Relaxed structures from a DFT study of Fe in place of Al at the 180° domain wall on (11-20) in wurtzite AlN

They can include metastable forms and reference structures, such as a clean host or a free molecule. Learned potentials proposed many of the starting structures, and made any amorphous part.

The defect with the wall at one place (Al119FeN120, net moment 5 μB), relaxed in r2SCAN+rVV10:
240
Lattice="9.9454 0 0 0 10.7515 0 -0.0003 2.6871 23.3518" pbc="T T T"
N 2.794 2.966 0.815
Al 4.709 2.978 0.821
N 7.767 2.966 0.815
Al 9.682 2.979 0.82
N 0.308 4.742 0.815
Al 2.223 4.73 0.821
N 5.28 4.742 0.816
Al 7.196 4.73 0.821
N 2.794 8.342 0.816
N 7.767 8.342 0.816
Al 4.71 8.354 0.821
Al 9.682 8.354 0.821
N 0.308 10.117 0.814
Al 2.223 10.105 0.82
N 5.28 10.118 0.816
Al 7.195 10.105 0.82
N 2.805 0.274 2.346
Al 4.696 0.273 2.342
N 7.778 0.274 2.346
Al 9.668 0.273 2.339
N 0.319 2.058 2.346
Al 2.209 2.06 2.342
N 5.291 2.058 2.347
Al 7.182 2.06 2.341
N 2.805 5.65 2.347
Al 4.696 5.648 2.342
N 7.778 5.65 2.347
Al 9.668 5.648 2.341
N 0.319 7.434 2.346
Al 2.209 7.435 2.342
N 5.291 7.434 2.348
Al 7.182 7.435 2.342
N 2.801 2.958 3.896
Al 4.698 2.958 3.898
N 7.773 2.958 3.895
Al 9.671 2.959 3.896
Al 2.212 4.749 3.898
Al 7.185 4.75 3.898
N 0.315 4.75 3.895
N 5.287 4.75 3.896
N 2.801 8.333 3.896
Al 4.699 8.334 3.898
N 7.774 8.333 3.896
Al 9.671 8.334 3.897
N 0.315 10.126 3.891
Al 2.212 10.125 3.897
N 5.287 10.126 3.896
Al 7.184 10.125 3.897
N 0.315 2.061 5.445
Al 2.213 2.062 5.447
N 5.287 2.062 5.448
Al 7.185 2.062 5.447
N 2.801 5.646 5.448
Al 4.699 5.645 5.449
N 7.774 5.646 5.448
Al 9.672 5.645 5.446
N 0.315 7.437 5.446
Al 2.213 7.438 5.448
N 5.288 7.437 5.449
Al 7.186 7.438 5.448
N 2.802 11.022 5.446
Al 4.7 11.021 5.448
N 7.773 11.022 5.447
Al 9.671 11.022 5.439
N 2.8 2.956 7
Al 4.697 2.958 6.998
N 7.773 2.957 6.999
Al 9.671 2.958 6.993
N 0.314 4.748 6.996
Al 2.212 4.748 6.998
N 5.287 4.75 7.001
Al 7.184 4.749 6.998
N 2.801 8.333 7
Al 4.699 8.334 6.999
N 7.774 8.333 7.001
Al 9.672 8.335 6.995
N 0.315 10.127 6.985
Al 2.212 10.125 6.995
N 5.288 10.126 7
Al 7.185 10.124 6.997
N 0.317 2.06 8.547
N 5.29 2.058 8.55
N 2.806 5.648 8.549
N 7.776 5.649 8.549
Al 9.667 5.646 8.548
N 0.319 7.425 8.541
N 2.808 11.026 8.546
N 7.778 11.025 8.55
Al 9.667 11.026 8.534
Al 2.209 2.059 8.556
Al 7.179 2.059 8.552
Al 4.696 5.648 8.555
Al 2.21 7.433 8.553
N 5.292 7.434 8.551
Al 7.182 7.436 8.555
Al 4.698 11.023 8.556
N 0.324 10.084 10.022
N 2.794 2.966 10.083
Al 4.711 2.979 10.078
N 7.759 2.967 10.077
Al 9.674 2.993 10.065
Al 2.223 4.731 10.077
N 5.279 4.744 10.084
Al 7.193 4.732 10.077
N 0.308 4.751 10.078
N 2.797 8.335 10.082
N 7.768 8.339 10.084
Al 9.682 8.334 10.07
Al 4.712 8.352 10.08
Al 2.231 10.099 10.069
N 5.284 10.117 10.084
Al 7.199 10.106 10.081
Al 2.898 2.048 11.72
N 4.817 2.059 11.716
Al 7.861 2.051 11.72
N 9.773 2.122 11.717
Al 0.409 5.662 11.722
N 2.324 5.651 11.716
Al 5.383 5.665 11.722
N 7.299 5.651 11.716
Al 2.896 7.415 11.72
N 4.811 7.429 11.717
Al 7.869 7.417 11.723
N 9.785 7.428 11.717
Fe 0.377 11.036 11.721
N 2.383 11.018 11.702
Al 5.375 11.041 11.722
N 7.3 11.031 11.72
Al 5.396 2.962 13.247
Al 2.911 4.748 13.245
Al 7.884 4.748 13.246
Al 5.395 8.332 13.246
Al 0.428 2.97 13.258
N 2.317 2.96 13.251
N 7.285 2.963 13.253
N 4.801 4.747 13.25
N 9.775 4.754 13.257
Al 0.425 8.32 13.253
N 2.315 8.332 13.251
N 7.282 8.331 13.25
Al 2.913 10.116 13.251
N 4.805 10.119 13.255
Al 7.87 10.119 13.255
N 9.752 10.084 13.316
Al 2.908 2.06 14.803
N 4.804 2.063 14.801
Al 7.879 2.061 14.803
N 9.777 2.062 14.804
Al 0.422 5.644 14.809
N 2.32 5.642 14.802
Al 5.393 5.645 14.803
N 7.29 5.644 14.801
Al 2.907 7.434 14.805
N 4.804 7.437 14.802
Al 7.88 7.435 14.804
N 9.777 7.429 14.809
Al 0.422 11.022 14.819
N 2.32 11.019 14.801
Al 5.391 11.022 14.806
N 7.286 11.023 14.806
Al 0.42 2.956 16.357
N 2.318 2.956 16.353
Al 5.393 2.957 16.353
N 7.291 2.958 16.354
Al 2.907 4.748 16.353
N 4.804 4.748 16.353
Al 7.879 4.749 16.353
N 9.777 4.746 16.357
Al 0.419 8.333 16.355
N 2.317 8.333 16.353
Al 5.393 8.333 16.353
N 7.291 8.334 16.353
Al 2.906 10.124 16.355
N 4.803 10.124 16.355
Al 7.88 10.126 16.355
N 9.777 10.125 16.367
Al 2.907 2.061 17.906
N 4.804 2.061 17.905
Al 7.879 2.061 17.906
N 9.777 2.061 17.908
Al 0.42 5.645 17.907
N 2.318 5.645 17.905
Al 5.393 5.645 17.905
N 7.29 5.646 17.905
Al 2.906 7.437 17.905
N 4.804 7.437 17.904
Al 7.879 7.437 17.905
N 9.777 7.436 17.907
Al 0.421 11.021 17.913
N 2.318 11.021 17.907
Al 5.392 11.021 17.906
N 7.29 11.021 17.907
Al 0.42 2.958 19.456
N 2.318 2.957 19.457
Al 5.393 2.958 19.455
N 7.291 2.957 19.457
Al 2.907 4.749 19.455
N 4.804 4.75 19.456
Al 7.879 4.749 19.455
N 9.777 4.75 19.458
Al 0.42 8.333 19.456
N 2.318 8.332 19.457
Al 5.393 8.333 19.454
N 7.291 8.332 19.457
Al 2.907 10.124 19.456
N 4.805 10.125 19.458
Al 7.879 10.124 19.456
N 9.777 10.125 19.462
Al 0.423 5.648 21.011
N 2.314 5.649 21.006
Al 5.396 5.648 21.011
N 7.287 5.649 21.006
Al 2.91 7.434 21.011
N 4.8 7.433 21.006
Al 7.882 7.434 21.011
N 9.773 7.433 21.007
Al 0.423 11.024 21.013
N 2.314 11.025 21.007
Al 5.396 11.023 21.011
N 7.286 11.025 21.007
Al 2.91 12.81 21.011
N 4.8 12.809 21.006
Al 7.882 12.81 21.011
N 9.773 12.809 21.006
Al 0.41 2.978 22.532
N 2.325 2.966 22.537
Al 5.382 2.978 22.532
N 7.297 2.965 22.537
Al 2.896 4.729 22.532
N 4.811 4.741 22.537
Al 7.868 4.729 22.532
N 9.784 4.741 22.537
N 2.325 8.341 22.537
N 7.297 8.341 22.537
Al 0.41 8.353 22.532
Al 5.382 8.353 22.532
Al 2.896 10.105 22.532
N 4.811 10.117 22.538
Al 7.869 10.105 22.532
N 9.784 10.117 22.538

The defect with the wall at one place (Al119FeN120, net moment 5 μB), relaxed in r2SCAN+rVV10:
240
Lattice="9.9454 0 0 0 10.7515 0 -0.0003 2.6871 23.3518" pbc="T T T"
N 2.803 2.966 0.818
Al 4.718 2.978 0.823
N 7.775 2.966 0.818
Al 9.69 2.978 0.823
N 0.316 4.742 0.818
Al 2.231 4.729 0.823
N 5.289 4.742 0.818
Al 7.204 4.73 0.823
N 2.803 8.342 0.818
N 7.775 8.342 0.818
Al 4.718 8.354 0.823
Al 9.69 8.354 0.823
N 0.316 10.117 0.816
Al 2.231 10.105 0.823
N 5.289 10.117 0.817
Al 7.204 10.105 0.823
N 2.813 0.274 2.348
Al 4.704 0.272 2.344
N 7.786 0.274 2.348
Al 9.676 0.273 2.342
N 0.327 2.058 2.348
Al 2.217 2.059 2.344
N 5.3 2.058 2.349
Al 7.19 2.06 2.344
N 2.813 5.65 2.349
Al 4.704 5.648 2.344
N 7.786 5.649 2.349
Al 9.676 5.648 2.344
N 0.327 7.434 2.349
Al 2.217 7.435 2.344
N 5.299 7.434 2.349
Al 7.19 7.435 2.344
N 2.809 2.958 3.898
Al 4.707 2.958 3.9
N 7.782 2.957 3.898
Al 9.679 2.959 3.898
Al 2.22 4.749 3.9
Al 7.193 4.749 3.9
N 0.323 4.75 3.897
N 5.295 4.75 3.898
N 2.809 8.333 3.898
Al 4.707 8.334 3.9
N 7.782 8.333 3.898
Al 9.679 8.334 3.899
N 0.323 10.125 3.893
Al 2.22 10.125 3.899
N 5.295 10.126 3.897
Al 7.193 10.124 3.899
N 0.323 2.061 5.447
Al 2.221 2.062 5.449
Al 7.193 2.062 5.449
Al 4.707 5.645 5.45
Al 9.68 5.645 5.448
N 0.323 7.436 5.448
Al 2.221 7.438 5.45
Al 7.194 7.437 5.45
N 2.81 11.022 5.448
Al 4.707 11.021 5.448
N 7.781 11.022 5.448
Al 9.679 11.021 5.442
N 5.295 2.061 5.45
N 2.809 5.646 5.45
N 7.782 5.645 5.45
N 5.296 7.437 5.45
N 2.809 2.958 7.001
Al 4.707 2.957 7.002
N 7.782 2.957 7.002
Al 9.68 2.956 6.998
N 0.323 4.747 6.998
Al 2.221 4.749 7.002
N 5.295 4.749 7.002
Al 7.193 4.748 7.002
N 2.809 8.334 7.002
Al 4.707 8.333 7.002
N 7.782 8.333 7.002
Al 9.681 8.333 7
N 0.322 10.126 6.988
Al 2.22 10.126 7
N 5.297 10.124 7
Al 7.194 10.125 7
Al 9.678 5.644 8.546
N 0.322 7.429 8.546
N 2.814 11.023 8.549
Al 4.708 11.023 8.549
Al 9.677 11.022 8.536
N 0.322 2.062 8.551
Al 2.221 2.062 8.552
N 5.296 2.063 8.554
Al 7.192 2.06 8.552
N 2.81 5.644 8.554
Al 4.707 5.646 8.552
N 7.78 5.643 8.553
Al 2.22 7.436 8.551
N 5.296 7.437 8.553
Al 7.193 7.434 8.55
N 7.78 11.019 8.554
N 0.348 10.085 10.039
N 2.815 2.963 10.102
Al 4.704 2.962 10.108
N 7.783 2.961 10.104
Al 9.672 2.971 10.097
Al 2.216 4.748 10.108
N 5.299 4.747 10.105
Al 7.189 4.748 10.11
N 0.325 4.754 10.098
N 2.817 8.332 10.105
Al 4.705 8.332 10.109
N 7.785 8.332 10.104
Al 9.675 8.32 10.102
Al 2.23 10.119 10.1
N 5.295 10.119 10.1
Al 7.187 10.116 10.104
Al 7.201 2.048 11.635
N 0.326 2.122 11.638
Al 2.239 2.051 11.635
N 5.283 2.06 11.639
N 2.801 5.651 11.639
Al 4.717 5.665 11.633
N 7.776 5.651 11.639
Al 9.691 5.662 11.633
N 0.315 7.428 11.639
Al 2.232 7.417 11.632
N 5.288 7.429 11.638
Al 7.203 7.415 11.635
N 2.8 11.031 11.635
Al 4.725 11.041 11.633
Fe 9.723 11.036 11.635
N 7.717 11.018 11.653
Al 0.426 2.993 13.29
N 2.341 2.967 13.278
Al 5.389 2.979 13.277
N 7.305 2.966 13.272
Al 2.907 4.732 13.278
N 4.821 4.744 13.271
Al 7.877 4.731 13.278
N 9.792 4.75 13.277
Al 0.418 8.334 13.285
N 2.332 8.339 13.271
N 7.303 8.335 13.273
Al 5.388 8.352 13.275
Al 2.901 10.106 13.274
N 4.816 10.117 13.271
Al 7.869 10.099 13.286
N 9.775 10.084 13.333
Al 2.921 2.059 14.803
N 4.81 2.058 14.805
Al 7.891 2.059 14.799
N 9.783 2.06 14.808
Al 0.433 5.646 14.807
N 2.324 5.649 14.806
Al 5.404 5.648 14.8
N 7.294 5.648 14.806
Al 2.918 7.435 14.8
N 4.808 7.434 14.804
Al 7.89 7.433 14.802
N 9.78 7.425 14.814
Al 0.432 11.026 14.821
N 2.322 11.025 14.805
Al 5.402 11.023 14.8
N 7.292 11.026 14.809
Al 0.429 2.958 16.361
N 2.327 2.956 16.356
Al 5.403 2.958 16.357
N 7.3 2.956 16.354
Al 2.916 4.748 16.357
N 4.813 4.75 16.354
Al 7.888 4.748 16.357
N 9.786 4.748 16.358
Al 0.428 8.334 16.36
N 2.326 8.333 16.354
Al 5.401 8.334 16.356
N 7.299 8.333 16.355
Al 2.915 10.124 16.358
N 4.812 10.126 16.354
Al 7.888 10.125 16.36
N 9.785 10.126 16.369
Al 2.915 2.062 17.908
N 4.813 2.061 17.907
Al 7.887 2.062 17.907
N 9.785 2.061 17.91
Al 0.428 5.645 17.909
N 2.326 5.646 17.907
Al 5.401 5.645 17.906
N 7.299 5.646 17.907
Al 2.914 7.438 17.907
N 4.812 7.437 17.906
Al 7.887 7.438 17.907
N 9.785 7.436 17.909
Al 0.429 11.021 17.916
N 2.327 11.022 17.908
Al 5.4 11.021 17.907
N 7.298 11.022 17.909
Al 0.429 2.958 19.459
N 2.327 2.957 19.459
Al 5.402 2.958 19.457
N 7.299 2.957 19.459
Al 2.915 4.749 19.457
N 4.813 4.75 19.458
Al 7.888 4.749 19.457
N 9.785 4.75 19.46
Al 0.428 8.334 19.459
N 2.326 8.333 19.459
Al 5.401 8.334 19.456
N 7.299 8.332 19.459
Al 2.916 10.124 19.458
N 4.813 10.125 19.459
Al 7.887 10.124 19.458
N 9.785 10.125 19.464
Al 0.432 5.648 21.014
N 2.322 5.649 21.008
Al 5.404 5.648 21.012
N 7.295 5.649 21.008
Al 2.918 7.435 21.013
N 4.809 7.433 21.008
Al 7.891 7.434 21.013
N 9.781 7.433 21.009
Al 0.432 11.024 21.016
N 2.322 11.025 21.009
Al 5.404 11.023 21.013
N 7.295 11.025 21.009
Al 2.918 12.81 21.013
N 4.809 12.809 21.008
Al 7.891 12.81 21.013
N 9.781 12.809 21.009
Al 0.418 2.978 22.534
N 2.333 2.966 22.539
Al 5.39 2.978 22.534
N 7.305 2.965 22.539
Al 2.904 4.729 22.534
N 4.819 4.741 22.539
Al 7.877 4.729 22.534
N 9.792 4.741 22.539
N 2.333 8.341 22.539
N 7.305 8.341 22.539
Al 0.418 8.353 22.535
Al 5.39 8.353 22.534
Al 2.904 10.104 22.535
N 4.819 10.117 22.539
Al 7.877 10.105 22.535
N 9.792 10.116 22.541

The defect with the wall at one place (Al119FeN120, net moment 5 μB), relaxed in r2SCAN+rVV10:
240
Lattice="9.9454 0 0 0 10.7515 0 -0.0003 2.6871 23.3518" pbc="T T T"
N 2.802 2.966 0.818
Al 4.717 2.978 0.823
N 7.775 2.966 0.818
Al 9.69 2.978 0.823
N 0.316 4.742 0.818
Al 2.231 4.73 0.823
N 5.289 4.742 0.818
Al 7.204 4.73 0.823
N 2.802 8.342 0.819
N 7.775 8.342 0.818
Al 4.718 8.354 0.824
Al 9.69 8.354 0.824
N 0.316 10.117 0.817
Al 2.231 10.105 0.823
N 5.289 10.118 0.818
Al 7.204 10.105 0.823
N 2.813 0.274 2.349
Al 4.704 0.273 2.344
N 7.786 0.274 2.349
Al 9.676 0.273 2.342
N 0.327 2.058 2.349
Al 2.217 2.06 2.344
N 5.299 2.058 2.35
Al 7.19 2.06 2.344
N 2.813 5.65 2.35
Al 4.704 5.648 2.345
N 7.786 5.649 2.35
Al 9.676 5.648 2.344
N 0.327 7.434 2.349
Al 2.217 7.435 2.345
N 5.299 7.434 2.35
Al 7.19 7.435 2.345
N 2.809 2.957 3.898
Al 4.706 2.958 3.901
N 7.781 2.957 3.898
Al 9.679 2.959 3.9
Al 2.22 4.749 3.901
Al 7.193 4.749 3.901
N 0.323 4.75 3.898
N 5.295 4.75 3.899
N 2.809 8.333 3.899
Al 4.706 8.334 3.901
N 7.781 8.333 3.899
Al 9.679 8.334 3.9
N 0.323 10.125 3.895
Al 2.22 10.125 3.9
N 5.295 10.126 3.898
Al 7.192 10.125 3.899
N 0.323 2.061 5.449
Al 2.221 2.062 5.45
Al 7.193 2.062 5.45
Al 9.68 5.645 5.449
N 0.323 7.436 5.449
N 2.809 11.022 5.45
Al 4.707 11.021 5.449
N 7.781 11.022 5.449
Al 9.679 11.021 5.444
N 5.295 2.061 5.451
N 2.809 5.646 5.451
Al 4.707 5.645 5.451
N 7.782 5.645 5.451
Al 2.22 7.438 5.451
N 5.295 7.437 5.451
Al 7.193 7.437 5.45
N 2.809 2.957 7.002
Al 4.707 2.957 7.002
N 7.782 2.957 7.003
Al 9.68 2.957 7
N 0.323 4.747 6.999
Al 2.221 4.749 7.002
N 5.295 4.749 7.002
Al 7.192 4.748 7.002
N 2.808 8.334 7.003
Al 4.706 8.333 7.003
N 7.782 8.333 7.002
Al 9.68 8.334 7
N 0.322 10.126 6.991
Al 2.219 10.126 7.001
N 5.296 10.125 7.001
Al 7.193 10.124 6.999
Al 9.678 5.643 8.549
N 0.322 7.43 8.547
Al 9.678 11.022 8.541
N 0.322 2.062 8.553
Al 2.221 2.062 8.555
N 5.297 2.062 8.554
Al 7.194 2.061 8.555
N 2.809 5.645 8.554
Al 4.707 5.644 8.554
N 7.781 5.644 8.553
Al 2.22 7.436 8.555
N 5.296 7.436 8.553
Al 7.193 7.435 8.553
N 2.812 11.023 8.551
Al 4.707 11.022 8.551
N 7.781 11.02 8.553
N 2.812 2.958 10.104
Al 4.707 2.96 10.103
N 7.78 2.958 10.108
Al 9.677 2.967 10.098
Al 2.219 4.749 10.105
N 0.322 4.757 10.102
N 5.295 4.752 10.108
Al 7.192 4.75 10.105
N 2.812 8.326 10.108
Al 4.706 8.329 10.105
N 7.78 8.329 10.107
Al 9.677 8.32 10.1
N 0.344 10.092 10.051
Al 2.234 10.121 10.101
N 5.287 10.122 10.103
Al 7.183 10.118 10.096
N 0.348 2.123 11.659
Al 2.231 2.065 11.664
N 5.292 2.064 11.659
Al 7.181 2.069 11.664
N 2.811 5.647 11.659
Al 4.703 5.647 11.663
N 7.786 5.647 11.658
Al 9.677 5.645 11.662
N 0.326 7.432 11.657
Al 2.217 7.434 11.663
N 5.3 7.433 11.658
Al 7.189 7.433 11.663
N 2.813 11.024 11.66
Al 4.71 11.023 11.664
N 7.721 11.022 11.658
Fe 9.681 11.023 11.662
N 2.806 2.969 13.197
Al 4.718 2.981 13.189
N 7.774 2.965 13.193
Al 9.688 2.988 13.196
Al 2.229 4.731 13.188
N 5.289 4.744 13.191
Al 7.204 4.731 13.188
N 0.314 4.751 13.198
N 2.804 8.336 13.191
Al 4.717 8.349 13.187
N 7.772 8.336 13.194
Al 9.686 8.337 13.19
N 0.331 10.085 13.245
Al 2.241 10.103 13.194
N 5.278 10.115 13.199
Al 7.193 10.097 13.195
Al 2.909 2.046 14.832
Al 7.876 2.038 14.829
N 4.823 2.056 14.825
N 9.793 2.054 14.827
Al 0.418 5.666 14.835
N 2.334 5.653 14.826
Al 5.39 5.665 14.83
N 7.304 5.651 14.825
Al 2.905 7.417 14.83
N 4.82 7.429 14.825
Al 7.874 7.414 14.833
N 9.786 7.424 14.831
Al 0.427 11.044 14.849
N 2.342 11.034 14.829
Al 5.387 11.042 14.832
N 7.303 11.026 14.825
Al 0.432 2.96 16.355
N 2.323 2.962 16.358
Al 5.406 2.96 16.353
N 7.296 2.959 16.357
Al 2.918 4.748 16.353
N 4.809 4.745 16.357
Al 7.891 4.746 16.352
N 9.781 4.744 16.359
Al 0.43 8.336 16.352
N 2.322 8.338 16.356
Al 5.404 8.335 16.352
N 7.294 8.337 16.358
Al 2.92 10.123 16.355
N 4.809 10.121 16.36
Al 7.891 10.123 16.354
N 9.781 10.123 16.367
Al 2.915 2.062 17.91
N 4.813 2.062 17.906
Al 7.888 2.061 17.909
N 9.786 2.062 17.908
Al 0.428 5.646 17.91
N 2.326 5.646 17.907
Al 5.401 5.646 17.909
N 7.299 5.645 17.906
Al 2.914 7.438 17.909
N 4.812 7.438 17.906
Al 7.888 7.437 17.909
N 9.786 7.438 17.907
Al 0.429 11.022 17.916
N 2.327 11.021 17.909
Al 5.402 11.022 17.911
N 7.299 11.021 17.907
Al 0.429 2.958 19.458
N 2.327 2.958 19.46
Al 5.401 2.958 19.457
N 7.299 2.957 19.459
Al 2.915 4.75 19.457
N 4.813 4.75 19.459
Al 7.888 4.749 19.456
N 9.785 4.75 19.46
Al 0.428 8.334 19.457
N 2.326 8.333 19.459
Al 5.401 8.333 19.457
N 7.299 8.333 19.459
Al 2.915 10.125 19.458
N 4.813 10.125 19.46
Al 7.887 10.125 19.458
N 9.785 10.125 19.463
Al 0.431 5.648 21.014
N 2.322 5.649 21.008
Al 5.404 5.648 21.013
N 7.295 5.649 21.008
Al 2.918 7.435 21.013
N 4.808 7.433 21.008
Al 7.891 7.435 21.013
N 9.781 7.433 21.009
Al 0.432 11.024 21.015
N 2.322 11.025 21.009
Al 5.404 11.024 21.014
N 7.295 11.025 21.009
Al 2.918 12.811 21.013
N 4.809 12.809 21.008
Al 7.891 12.81 21.013
N 9.781 12.809 21.008
Al 0.418 2.978 22.534
N 2.333 2.966 22.54
Al 5.39 2.978 22.534
N 7.305 2.965 22.539
Al 2.904 4.729 22.534
N 4.819 4.741 22.54
Al 7.877 4.729 22.534
N 9.792 4.741 22.54
N 2.333 8.341 22.54
N 7.305 8.341 22.54
Al 0.418 8.353 22.535
Al 5.39 8.353 22.534
Al 2.904 10.105 22.535
N 4.819 10.117 22.54
Al 7.877 10.105 22.535
N 9.792 10.117 22.541

The defect with the wall at one place (Al119FeN120, net moment 5 μB), relaxed in r2SCAN+rVV10:
240
Lattice="9.9454 0 0 0 10.7515 0 -0.0003 2.6871 23.3518" pbc="T T T"
N 2.802 2.966 0.818
Al 4.717 2.978 0.823
N 7.775 2.966 0.818
Al 9.69 2.978 0.823
N 0.316 4.742 0.818
Al 2.231 4.73 0.823
N 5.288 4.742 0.818
Al 7.203 4.73 0.823
N 2.802 8.342 0.818
N 7.775 8.342 0.819
Al 4.717 8.354 0.824
Al 9.69 8.354 0.824
N 0.316 10.118 0.817
Al 2.231 10.105 0.823
N 5.288 10.118 0.818
Al 7.203 10.105 0.823
N 2.813 0.274 2.349
Al 4.704 0.273 2.344
N 7.785 0.274 2.349
Al 9.676 0.273 2.342
N 0.327 2.058 2.349
Al 2.217 2.06 2.344
N 5.299 2.058 2.35
Al 7.19 2.06 2.344
N 2.813 5.65 2.35
Al 4.704 5.648 2.345
N 7.786 5.65 2.35
Al 9.676 5.648 2.344
N 0.327 7.434 2.349
Al 2.217 7.435 2.345
N 5.299 7.434 2.35
Al 7.19 7.435 2.345
N 2.809 2.958 3.898
Al 4.707 2.958 3.901
N 7.781 2.958 3.898
Al 9.679 2.959 3.899
Al 2.22 4.749 3.901
Al 7.193 4.749 3.901
N 0.323 4.75 3.898
N 5.295 4.75 3.899
N 2.809 8.333 3.899
Al 4.706 8.334 3.901
N 7.781 8.333 3.899
Al 9.679 8.334 3.9
N 0.323 10.126 3.895
Al 2.22 10.125 3.9
N 5.295 10.126 3.898
Al 7.192 10.125 3.9
N 0.323 2.062 5.449
Al 2.221 2.062 5.45
Al 7.193 2.062 5.45
Al 9.68 5.645 5.449
N 0.323 7.437 5.45
N 2.81 11.022 5.45
Al 4.707 11.021 5.449
N 7.781 11.022 5.449
Al 9.679 11.022 5.444
N 5.296 2.062 5.451
N 2.809 5.646 5.451
Al 4.707 5.645 5.451
N 7.782 5.646 5.451
Al 2.221 7.438 5.451
N 5.295 7.437 5.451
Al 7.194 7.438 5.45
N 2.809 2.958 7.002
Al 4.707 2.957 7.003
N 7.782 2.957 7.003
Al 9.68 2.957 7
N 0.323 4.748 7
Al 2.221 4.749 7.002
N 5.295 4.749 7.003
Al 7.193 4.749 7.002
N 2.809 8.334 7.003
Al 4.707 8.334 7.003
N 7.782 8.334 7.002
Al 9.68 8.334 7.001
N 0.322 10.126 6.992
Al 2.22 10.126 7.001
N 5.296 10.125 7.001
Al 7.193 10.125 7
Al 9.679 5.644 8.549
N 0.322 7.431 8.549
Al 9.678 11.023 8.541
N 0.323 2.062 8.553
Al 2.221 2.062 8.554
N 5.297 2.062 8.554
Al 7.194 2.062 8.555
N 2.81 5.645 8.554
Al 4.707 5.645 8.554
N 7.781 5.644 8.553
Al 2.22 7.436 8.554
N 5.296 7.436 8.554
Al 7.193 7.436 8.553
N 2.813 11.024 8.551
Al 4.707 11.022 8.551
N 7.781 11.02 8.553
N 2.813 2.959 10.103
Al 4.708 2.96 10.105
N 7.781 2.959 10.107
Al 9.678 2.967 10.099
N 0.322 4.757 10.102
Al 2.22 4.75 10.107
N 5.296 4.751 10.107
Al 7.194 4.752 10.107
N 2.813 8.327 10.108
Al 4.708 8.328 10.107
N 7.781 8.331 10.106
Al 9.678 8.32 10.103
N 0.345 10.093 10.052
Al 2.235 10.122 10.103
N 5.288 10.122 10.102
Al 7.185 10.119 10.098
N 0.344 2.126 11.661
Al 2.234 2.067 11.659
N 5.288 2.068 11.661
Al 7.184 2.072 11.659
N 2.808 5.642 11.661
Al 4.706 5.645 11.659
N 7.783 5.644 11.661
Al 9.681 5.644 11.659
N 0.322 7.437 11.661
Al 2.221 7.435 11.659
N 5.297 7.437 11.661
Al 7.194 7.436 11.659
N 2.81 11.02 11.661
Al 4.715 11.021 11.659
N 7.72 11.02 11.662
Fe 9.685 11.02 11.66
N 2.816 2.963 13.216
Al 4.704 2.962 13.219
N 7.785 2.962 13.212
Al 9.675 2.969 13.225
Al 2.217 4.748 13.218
N 5.3 4.748 13.212
Al 7.19 4.749 13.217
N 0.326 4.753 13.217
N 2.816 8.331 13.212
Al 4.704 8.331 13.217
N 7.785 8.334 13.213
Al 9.675 8.322 13.223
Al 2.231 10.12 13.222
N 5.292 10.118 13.217
Al 7.182 10.116 13.227
N 0.349 10.089 13.27
Al 2.232 2.042 14.74
Al 7.204 2.041 14.739
N 0.315 2.054 14.746
N 5.291 2.054 14.744
N 2.803 5.653 14.745
Al 4.718 5.665 14.74
N 7.774 5.651 14.747
Al 9.689 5.663 14.745
Al 2.229 7.416 14.74
N 5.289 7.428 14.746
Al 7.203 7.415 14.742
N 2.807 11.033 14.748
Al 4.718 11.043 14.743
N 7.774 11.027 14.747
N 0.315 7.422 14.752
Al 9.689 11.043 14.753
Al 0.418 2.977 16.384
N 2.333 2.966 16.377
Al 5.391 2.977 16.381
N 7.306 2.963 16.376
Al 2.904 4.729 16.381
N 4.82 4.741 16.376
Al 7.875 4.727 16.383
N 9.79 4.739 16.379
N 2.332 8.342 16.375
N 7.305 8.34 16.377
Al 0.417 8.355 16.382
Al 5.39 8.353 16.381
Al 2.905 10.106 16.382
N 4.821 10.117 16.378
Al 7.874 10.104 16.386
N 9.787 10.117 16.387
Al 2.917 2.059 17.904
Al 0.431 5.647 17.904
N 2.322 5.649 17.907
Al 5.403 5.647 17.904
N 7.294 5.649 17.909
Al 2.916 7.436 17.903
N 4.807 7.433 17.908
Al 7.89 7.434 17.904
N 9.781 7.433 17.909
Al 0.431 11.023 17.909
N 2.322 11.025 17.909
Al 5.403 11.023 17.905
N 7.293 11.025 17.911
N 4.808 12.809 17.908
Al 7.89 12.81 17.905
N 9.781 12.809 17.91
Al 0.428 2.959 19.459
N 2.326 2.957 19.458
Al 5.401 2.958 19.458
N 7.299 2.956 19.458
Al 2.915 4.748 19.458
Al 7.888 4.748 19.458
N 4.812 4.75 19.458
N 9.785 4.75 19.459
Al 0.428 8.334 19.459
N 2.326 8.332 19.458
Al 5.401 8.334 19.458
N 7.299 8.332 19.458
Al 2.915 10.124 19.459
N 4.812 10.126 19.459
Al 7.887 10.124 19.46
N 9.785 10.126 19.462
Al 0.431 5.647 21.012
N 2.322 5.649 21.008
Al 5.403 5.647 21.012
N 7.294 5.649 21.008
Al 2.917 7.435 21.012
N 4.808 7.433 21.008
Al 7.89 7.435 21.012
N 9.78 7.433 21.008
Al 0.431 11.023 21.014
N 2.322 11.025 21.009
Al 5.403 11.023 21.013
N 7.294 11.025 21.009
Al 2.917 12.811 21.012
N 4.808 12.809 21.008
Al 7.89 12.811 21.013
N 9.781 12.809 21.008
Al 0.417 2.978 22.534
N 2.333 2.966 22.539
Al 5.39 2.978 22.534
N 7.305 2.965 22.539
Al 2.904 4.729 22.534
N 4.819 4.741 22.539
Al 7.876 4.729 22.534
N 9.791 4.741 22.539
N 2.333 8.341 22.539
N 7.305 8.341 22.54
Al 0.417 8.353 22.534
Al 5.39 8.353 22.534
Al 2.904 10.105 22.535
N 4.819 10.117 22.54
Al 7.876 10.105 22.535
N 9.791 10.117 22.54
